Crystal record: LiPbTiH6 (F-43m)

This crystal was derived from LiSrTiH6 (F-43m; itself a randomly generated crystal) by replacing Sr by Pb.

Method
PBE: plane-wave DFT (our DFT code), gave the structure
PET-OMat-S: machine-learned potential, relaxed for itself

Computing times, on virtual CPUs of a shared Intel Xeon (Granite Rapids) server
Method | k-points | One run
PBE (our DFT code) | 8×8×8 | 28 s on 1 CPU
r2SCAN (VASP) | 8×8×8 | not given
HSE06 (VASP) | 4×4×4 | not given
PET-OMat-S | n/a | under 1 s on 1 CPU
One run is the wall time to compute the 9-atom cell from scratch, at fixed geometry with those k-points, plus any analysis of its bands, orbitals and charges, which differs between methods.

A machine-learned potential finds that this structure, once disturbed, distorts and gains at least 8 meV per atom. The density of states is a broadened average over interpolated bands, and can be 20% or more from the value at the Fermi level itself. The spins were started parallel, and another order may lie lower.

Properties
Property | Method and value
Formation energy (eV/atom) | PBE gives 0.122, PET-OMat-S gives 0.082
Spin moment per atom (μB) | PBE gives 0.06
Volume per atom (Å³) | PBE gives 11.61, PET-OMat-S gives 11.66
Density of states at E_F (states/eV per atom) | PBE gives 0.42
Highest phonon at Γ (cm⁻¹) | PBE gives 1606, PET-OMat-S gives 1562

It has no band gap in PBE, and the states at the Fermi level are mainly Ti d.

Stability
At 0 K, PBE finds it unstable, with imaginary vibration at the zone centre (down to 414i cm⁻¹). In PBE it is unstable against its elements.

Structure
{"space_group": "F-43m (No. 216)", "abc_angstrom": [7.477, 7.477, 7.477], "angles": [90, 90, 90], "sites": [["H", "24g", 0.0045, 0.25, 0.25], ["Li", "4d", 0.25, 0.25, 0.75], ["Ti", "4c", 0.25, 0.25, 0.25], ["Pb", "4b", 0, 0, 0.5]]}